Relaxed structures from a DFT study of HBr adsorbed on bare Ru(0001)

They can include metastable forms and reference structures, such as a clean host or a free molecule. Learned potentials proposed many of the starting structures, and made any amorphous part.

A slab (BrHRu64), relaxed in r2SCAN+rVV10 with the first 32 atoms held:
66
Lattice="10.788 0 0 -5.394 9.3427 0 0 0 23" pbc="T T F"
Ru 0 1.557 5
Ru 2.697 1.557 5
Ru 5.394 1.557 5
Ru 8.091 1.557 5
Ru -1.349 3.893 5
Ru 1.349 3.893 5
Ru 4.045 3.893 5
Ru 6.743 3.893 5
Ru -2.697 6.229 5
Ru 0 6.229 5
Ru 2.697 6.229 5
Ru 5.394 6.229 5
Ru -4.045 8.564 5
Ru -1.349 8.564 5
Ru 1.349 8.564 5
Ru 4.045 8.564 5
Ru 1.349 0.779 7.126
Ru 4.045 0.779 7.126
Ru 6.743 0.779 7.126
Ru 9.44 0.779 7.126
Ru 0 3.114 7.126
Ru 2.697 3.114 7.126
Ru 5.394 3.114 7.126
Ru 8.091 3.114 7.126
Ru -1.349 5.45 7.126
Ru 1.349 5.45 7.126
Ru 4.045 5.45 7.126
Ru 6.743 5.45 7.126
Ru -2.697 7.786 7.126
Ru 0 7.786 7.126
Ru 2.697 7.786 7.126
Ru 5.394 7.786 7.126
Ru 2.708 1.548 9.245
Ru 5.403 1.55 9.247
Ru 8.097 1.546 9.247
Ru 0.007 1.553 9.226
Ru -1.337 3.893 9.248
Ru 1.353 3.894 9.244
Ru 6.751 3.889 9.245
Ru 0.009 6.225 9.249
Ru 2.704 6.227 9.247
Ru 5.404 6.224 9.245
Ru -4.032 8.558 9.248
Ru -1.339 8.558 9.249
Ru 1.356 8.557 9.244
Ru 4.048 8.559 9.247
Ru 4.053 3.888 9.252
Ru -2.686 6.225 9.253
Ru 1.363 0.774 11.31
Ru 4.064 0.76 11.29
Ru 6.734 0.776 11.289
Ru 9.434 0.771 11.313
Ru 0.01 3.122 11.31
Ru 2.719 3.125 11.305
Ru 5.416 3.1 11.322
Ru 8.063 3.127 11.28
Ru -1.349 5.458 11.294
Ru 1.35 5.465 11.291
Ru 4.05 5.465 11.322
Ru 6.761 5.455 11.294
Ru 5.396 7.744 11.282
Ru -2.684 7.773 11.293
Ru 0.003 7.785 11.301
Ru 2.694 7.771 11.29
H 4.069 3.892 12.384
Br 0.01 1.55 13.372

A slab (BrHRu64), relaxed in r2SCAN+rVV10 with the first 32 atoms held:
66
Lattice="10.788 0 0 -5.394 9.3427 0 0 0 23" pbc="T T F"
Ru 0 1.557 5
Ru 2.697 1.557 5
Ru 5.394 1.557 5
Ru 8.091 1.557 5
Ru -1.349 3.893 5
Ru 1.349 3.893 5
Ru 4.045 3.893 5
Ru 6.743 3.893 5
Ru -2.697 6.229 5
Ru 0 6.229 5
Ru 2.697 6.229 5
Ru 5.394 6.229 5
Ru -4.045 8.564 5
Ru -1.349 8.564 5
Ru 1.349 8.564 5
Ru 4.045 8.564 5
Ru 1.349 0.779 7.126
Ru 4.045 0.779 7.126
Ru 6.743 0.779 7.126
Ru 9.44 0.779 7.126
Ru 0 3.114 7.126
Ru 2.697 3.114 7.126
Ru 5.394 3.114 7.126
Ru 8.091 3.114 7.126
Ru -1.349 5.45 7.126
Ru 1.349 5.45 7.126
Ru 4.045 5.45 7.126
Ru 6.743 5.45 7.126
Ru -2.697 7.786 7.126
Ru 0 7.786 7.126
Ru 2.697 7.786 7.126
Ru 5.394 7.786 7.126
Ru 2.704 1.553 9.228
Ru 1.36 3.893 9.245
Ru 4.055 3.895 9.245
Ru 6.752 3.885 9.247
Ru -2.687 6.224 9.245
Ru 0.009 6.223 9.244
Ru 2.708 6.226 9.239
Ru 5.401 6.224 9.248
Ru -4.042 8.559 9.247
Ru 1.361 8.561 9.24
Ru 4.055 8.559 9.243
Ru 0.005 1.547 9.252
Ru 5.401 1.547 9.251
Ru 8.101 1.552 9.252
Ru -1.342 3.888 9.251
Ru -1.337 8.562 9.254
Ru 1.339 0.771 11.319
Ru 6.768 0.779 11.292
Ru 9.427 0.769 11.293
Ru -0.025 3.131 11.282
Ru 2.707 3.127 11.304
Ru 5.429 3.127 11.284
Ru 8.094 3.109 11.296
Ru -1.343 5.435 11.294
Ru 6.747 5.449 11.291
Ru 1.345 5.467 11.286
Ru 4.052 5.463 11.288
Ru -2.722 7.737 11.312
Ru 0.051 7.753 11.315
Ru 2.695 7.783 11.295
Ru 5.401 7.775 11.29
Ru 4.044 0.797 11.361
H -1.284 8.497 12.317
Br 2.621 1.664 13.392

A slab (BrHRu64), relaxed in rev-vdW-DF2 with the first 32 atoms held:
66
Lattice="10.8452 0 0 -5.4226 9.3922 0 0 0 23.1219" pbc="T T F"
Ru 0 1.565 5.027
Ru 2.711 1.565 5.027
Ru 5.423 1.565 5.027
Ru 8.134 1.565 5.027
Ru -1.356 3.914 5.027
Ru 1.356 3.914 5.027
Ru 4.066 3.914 5.027
Ru 6.779 3.914 5.027
Ru -2.711 6.262 5.027
Ru 0 6.262 5.027
Ru 2.711 6.262 5.027
Ru 5.423 6.262 5.027
Ru -4.066 8.609 5.027
Ru -1.356 8.609 5.027
Ru 1.356 8.609 5.027
Ru 4.066 8.609 5.027
Ru 1.356 0.783 7.164
Ru 4.066 0.783 7.164
Ru 6.779 0.783 7.164
Ru 9.49 0.783 7.164
Ru 0 3.131 7.164
Ru 2.711 3.131 7.164
Ru 5.423 3.131 7.164
Ru 8.134 3.131 7.164
Ru -1.356 5.479 7.164
Ru 1.356 5.479 7.164
Ru 4.066 5.479 7.164
Ru 6.779 5.479 7.164
Ru -2.711 7.827 7.164
Ru 0 7.827 7.164
Ru 2.711 7.827 7.164
Ru 5.423 7.827 7.164
Ru 0.007 1.559 9.295
Ru 2.719 1.561 9.29
Ru 5.429 1.56 9.298
Ru 8.14 1.562 9.29
Ru -1.352 3.908 9.297
Ru 1.364 3.909 9.296
Ru 4.072 3.91 9.299
Ru 6.788 3.911 9.295
Ru -2.706 6.256 9.297
Ru 0.008 6.258 9.291
Ru 2.72 6.256 9.299
Ru 5.43 6.256 9.289
Ru -4.062 8.606 9.293
Ru -1.348 8.607 9.296
Ru 1.362 8.608 9.298
Ru 4.076 8.606 9.295
Ru 1.365 0.785 11.36
Ru 4.057 0.757 11.353
Ru 6.792 0.756 11.353
Ru 9.487 0.784 11.359
Ru 0.001 3.125 11.358
Ru 2.689 3.127 11.352
Ru 5.419 3.125 11.399
Ru 8.164 3.134 11.353
Ru -1.355 5.475 11.358
Ru 1.362 5.474 11.357
Ru 4.055 5.498 11.353
Ru 6.799 5.499 11.354
Ru -2.712 7.826 11.357
Ru 0.003 7.829 11.357
Ru 2.718 7.828 11.358
Ru 5.425 7.818 11.359
Br 5.549 3.2 14.028
H 4.36 2.453 14.414

A slab (BrHRu64), relaxed in vdW-DF2 with the first 32 atoms held:
66
Lattice="11.1785 0 0 -5.5893 9.6809 0 0 0 23.8326" pbc="T T F"
Ru 0 1.613 5.181
Ru 2.795 1.613 5.181
Ru 5.589 1.613 5.181
Ru 8.384 1.613 5.181
Ru -1.398 4.034 5.181
Ru 1.398 4.034 5.181
Ru 4.191 4.034 5.181
Ru 6.987 4.034 5.181
Ru -2.795 6.455 5.181
Ru 0 6.455 5.181
Ru 2.795 6.455 5.181
Ru 5.589 6.455 5.181
Ru -4.191 8.874 5.181
Ru -1.398 8.874 5.181
Ru 1.398 8.874 5.181
Ru 4.191 8.874 5.181
Ru 1.398 0.807 7.384
Ru 4.191 0.807 7.384
Ru 6.987 0.807 7.384
Ru 9.782 0.807 7.384
Ru 0 3.227 7.384
Ru 2.795 3.227 7.384
Ru 5.589 3.227 7.384
Ru 8.384 3.227 7.384
Ru -1.398 5.647 7.384
Ru 1.398 5.647 7.384
Ru 4.191 5.647 7.384
Ru 6.987 5.647 7.384
Ru -2.795 8.068 7.384
Ru 0 8.068 7.384
Ru 2.795 8.068 7.384
Ru 5.589 8.068 7.384
Ru 0.006 1.608 9.579
Ru 2.802 1.61 9.575
Ru 5.595 1.611 9.587
Ru 8.389 1.61 9.575
Ru -1.394 4.029 9.581
Ru 1.405 4.029 9.581
Ru 4.199 4.029 9.588
Ru 6.993 4.03 9.586
Ru -2.79 6.449 9.582
Ru 2.802 6.449 9.583
Ru 5.596 6.449 9.574
Ru 0.007 6.45 9.576
Ru -4.188 8.871 9.578
Ru -1.39 8.872 9.581
Ru 1.403 8.873 9.582
Ru 4.2 8.871 9.58
Ru 1.406 0.81 11.706
Ru 4.182 0.783 11.699
Ru 7 0.782 11.699
Ru 9.778 0.809 11.705
Ru 0.001 3.221 11.704
Ru 2.773 3.224 11.698
Ru 8.412 3.229 11.699
Ru -1.398 5.644 11.704
Ru 1.403 5.643 11.703
Ru 4.181 5.667 11.699
Ru 7.006 5.667 11.7
Ru -2.796 8.067 11.703
Ru 0.002 8.07 11.704
Ru 2.801 8.069 11.704
Ru 5.591 8.059 11.705
Ru 5.586 3.223 11.75
Br 5.71 3.301 14.675
H 4.561 2.505 15.053

A slab (BrHRu64), relaxed in RPBE with the first 32 atoms held:
66
Lattice="10.939 0 0 -5.4695 9.4735 0 0 0 23.322" pbc="T T F"
Ru 0 1.579 5.07
Ru 2.735 1.579 5.07
Ru 5.47 1.579 5.07
Ru 8.204 1.579 5.07
Ru -1.368 3.947 5.07
Ru 1.368 3.947 5.07
Ru 4.102 3.947 5.07
Ru 6.837 3.947 5.07
Ru -2.735 6.316 5.07
Ru 0 6.316 5.07
Ru 2.735 6.316 5.07
Ru 5.469 6.316 5.07
Ru -4.102 8.684 5.07
Ru -1.368 8.684 5.07
Ru 1.368 8.684 5.07
Ru 4.102 8.684 5.07
Ru 1.368 0.79 7.226
Ru 4.102 0.79 7.226
Ru 6.837 0.79 7.226
Ru 9.572 0.79 7.226
Ru 0 3.158 7.226
Ru 2.735 3.158 7.226
Ru 5.469 3.158 7.226
Ru 8.204 3.158 7.226
Ru -1.368 5.526 7.226
Ru 1.368 5.526 7.226
Ru 4.102 5.526 7.226
Ru 6.837 5.526 7.226
Ru -2.735 7.895 7.226
Ru 0 7.895 7.226
Ru 2.735 7.895 7.226
Ru 5.47 7.895 7.226
Ru 0.007 1.573 9.375
Ru 2.743 1.575 9.371
Ru 5.476 1.576 9.383
Ru 8.211 1.575 9.371
Ru -1.363 3.942 9.377
Ru 1.376 3.942 9.377
Ru 4.11 3.942 9.383
Ru 6.845 3.943 9.38
Ru -2.729 6.31 9.378
Ru 0.009 6.311 9.372
Ru 2.744 6.311 9.379
Ru 5.477 6.31 9.37
Ru -4.097 8.681 9.374
Ru -1.359 8.681 9.377
Ru 1.374 8.682 9.378
Ru 4.111 8.68 9.375
Ru 4.092 0.765 11.446
Ru 6.851 0.765 11.447
Ru 2.714 3.154 11.445
Ru 8.233 3.16 11.447
Ru 4.093 5.545 11.446
Ru 6.857 5.546 11.448
Ru 1.377 0.791 11.453
Ru 9.57 0.79 11.452
Ru 0.002 3.152 11.451
Ru 5.467 3.152 11.508
Ru -1.367 5.522 11.452
Ru 1.373 5.522 11.45
Ru -2.735 7.893 11.45
Ru 0.003 7.896 11.451
Ru 2.742 7.895 11.451
Ru 5.472 7.886 11.452
Br 5.609 3.234 14.287
H 4.432 2.507 14.713

A slab (BrHRu64), relaxed in rev-vdW-DF2 with the first 32 atoms held:
66
Lattice="10.8452 0 0 -5.4226 9.3922 0 0 0 23.1219" pbc="T T F"
Ru 0 1.565 5.027
Ru 2.711 1.565 5.027
Ru 5.423 1.565 5.027
Ru 8.134 1.565 5.027
Ru -1.356 3.914 5.027
Ru 1.356 3.914 5.027
Ru 4.066 3.914 5.027
Ru 6.779 3.914 5.027
Ru -2.711 6.262 5.027
Ru 0 6.262 5.027
Ru 2.711 6.262 5.027
Ru 5.423 6.262 5.027
Ru -4.066 8.609 5.027
Ru -1.356 8.609 5.027
Ru 1.356 8.609 5.027
Ru 4.066 8.609 5.027
Ru 1.356 0.783 7.164
Ru 4.066 0.783 7.164
Ru 6.779 0.783 7.164
Ru 9.49 0.783 7.164
Ru 0 3.131 7.164
Ru 2.711 3.131 7.164
Ru 5.423 3.131 7.164
Ru 8.134 3.131 7.164
Ru -1.356 5.479 7.164
Ru 1.356 5.479 7.164
Ru 4.066 5.479 7.164
Ru 6.779 5.479 7.164
Ru -2.711 7.827 7.164
Ru 0 7.827 7.164
Ru 2.711 7.827 7.164
Ru 5.423 7.827 7.164
Ru 0.005 1.567 9.302
Ru 2.716 1.56 9.299
Ru 5.43 1.563 9.295
Ru 8.143 1.567 9.294
Ru -1.353 3.914 9.284
Ru 1.359 3.911 9.304
Ru 4.079 3.914 9.288
Ru 6.787 3.909 9.303
Ru -2.702 6.257 9.299
Ru 0.006 6.255 9.289
Ru 2.713 6.256 9.296
Ru 5.433 6.256 9.299
Ru -4.057 8.598 9.292
Ru -1.349 8.604 9.297
Ru 1.36 8.602 9.296
Ru 4.074 8.605 9.275
Ru 6.753 0.8 11.342
Ru 4.068 5.44 11.345
Ru 1.394 0.784 11.361
Ru 4.082 0.771 11.355
Ru 9.484 0.786 11.371
Ru 2.732 3.137 11.373
Ru 5.426 3.128 11.354
Ru 8.138 3.137 11.352
Ru -0.006 3.15 11.374
Ru -1.35 5.479 11.36
Ru 1.349 5.48 11.354
Ru 6.791 5.467 11.355
Ru -2.693 7.825 11.352
Ru -0.008 7.822 11.351
Ru 2.704 7.817 11.374
Ru 5.436 7.821 11.374
H 1.366 2.354 12.446
Br 4.07 8.6 13.436

A slab (BrHRu64), relaxed in vdW-DF2 with the first 32 atoms held:
66
Lattice="11.1785 0 0 -5.5893 9.6809 0 0 0 23.8326" pbc="T T F"
Ru 0 1.613 5.181
Ru 2.795 1.613 5.181
Ru 5.589 1.613 5.181
Ru 8.384 1.613 5.181
Ru -1.398 4.034 5.181
Ru 1.398 4.034 5.181
Ru 4.191 4.034 5.181
Ru 6.987 4.034 5.181
Ru -2.795 6.455 5.181
Ru 0 6.455 5.181
Ru 2.795 6.455 5.181
Ru 5.589 6.455 5.181
Ru -4.191 8.874 5.181
Ru -1.398 8.874 5.181
Ru 1.398 8.874 5.181
Ru 4.191 8.874 5.181
Ru 1.398 0.807 7.384
Ru 4.191 0.807 7.384
Ru 6.987 0.807 7.384
Ru 9.782 0.807 7.384
Ru 0 3.227 7.384
Ru 2.795 3.227 7.384
Ru 5.589 3.227 7.384
Ru 8.384 3.227 7.384
Ru -1.398 5.647 7.384
Ru 1.398 5.647 7.384
Ru 4.191 5.647 7.384
Ru 6.987 5.647 7.384
Ru -2.795 8.068 7.384
Ru 0 8.068 7.384
Ru 2.795 8.068 7.384
Ru 5.589 8.068 7.384
Ru 0.002 1.615 9.59
Ru 2.8 1.609 9.584
Ru 5.596 1.611 9.579
Ru 8.394 1.616 9.58
Ru -1.395 4.034 9.568
Ru 1.401 4.031 9.59
Ru 4.205 4.034 9.571
Ru 6.996 4.029 9.587
Ru -2.785 6.45 9.583
Ru 0.006 6.448 9.573
Ru 2.795 6.45 9.582
Ru 5.6 6.451 9.586
Ru -4.182 8.86 9.579
Ru -1.39 8.869 9.582
Ru 1.402 8.865 9.581
Ru 4.2 8.87 9.559
Ru 1.442 0.806 11.706
Ru 4.209 0.792 11.699
Ru 6.958 0.826 11.684
Ru 9.773 0.809 11.715
Ru 2.819 3.235 11.721
Ru 5.593 3.225 11.698
Ru 8.39 3.234 11.697
Ru -0.01 3.251 11.723
Ru -1.391 5.645 11.706
Ru 4.192 5.602 11.687
Ru 7 5.634 11.699
Ru 1.39 5.651 11.7
Ru -2.776 8.068 11.698
Ru -0.008 8.062 11.695
Ru 2.786 8.057 11.717
Ru 5.604 8.061 11.719
H 1.409 2.429 12.769
Br 4.195 8.862 13.913

A slab (BrHRu64), relaxed in RPBE with the first 32 atoms held:
66
Lattice="10.939 0 0 -5.4695 9.4735 0 0 0 23.322" pbc="T T F"
Ru 0 1.579 5.07
Ru 2.735 1.579 5.07
Ru 5.47 1.579 5.07
Ru 8.204 1.579 5.07
Ru -1.368 3.947 5.07
Ru 1.368 3.947 5.07
Ru 4.102 3.947 5.07
Ru 6.837 3.947 5.07
Ru -2.735 6.316 5.07
Ru 0 6.316 5.07
Ru 2.735 6.316 5.07
Ru 5.469 6.316 5.07
Ru -4.102 8.684 5.07
Ru -1.368 8.684 5.07
Ru 1.368 8.684 5.07
Ru 4.102 8.684 5.07
Ru 1.368 0.79 7.226
Ru 4.102 0.79 7.226
Ru 6.837 0.79 7.226
Ru 9.572 0.79 7.226
Ru 0 3.158 7.226
Ru 2.735 3.158 7.226
Ru 5.469 3.158 7.226
Ru 8.204 3.158 7.226
Ru -1.368 5.526 7.226
Ru 1.368 5.526 7.226
Ru 4.102 5.526 7.226
Ru 6.837 5.526 7.226
Ru -2.735 7.895 7.226
Ru 0 7.895 7.226
Ru 2.735 7.895 7.226
Ru 5.47 7.895 7.226
Ru 0.004 1.58 9.384
Ru 2.741 1.574 9.381
Ru 5.477 1.576 9.376
Ru 8.214 1.581 9.376
Ru -1.364 3.947 9.365
Ru 1.372 3.944 9.385
Ru 4.115 3.947 9.369
Ru 6.846 3.943 9.384
Ru -2.725 6.311 9.38
Ru 0.006 6.309 9.37
Ru 2.737 6.31 9.378
Ru 5.48 6.311 9.381
Ru -4.092 8.671 9.374
Ru -1.36 8.678 9.378
Ru 1.372 8.675 9.378
Ru 4.11 8.68 9.357
Ru 4.118 0.777 11.449
Ru 6.811 0.807 11.435
Ru 5.475 3.155 11.448
Ru 8.206 3.166 11.446
Ru 1.36 5.526 11.448
Ru 4.104 5.486 11.438
Ru 6.851 5.512 11.448
Ru -2.714 7.892 11.446
Ru -0.01 7.889 11.444
Ru 1.407 0.794 11.455
Ru 9.566 0.787 11.467
Ru -0.001 3.178 11.469
Ru 2.753 3.163 11.468
Ru -1.362 5.527 11.455
Ru 2.731 7.886 11.469
Ru 5.479 7.89 11.47
H 1.381 2.376 12.529
Br 4.104 8.671 13.573
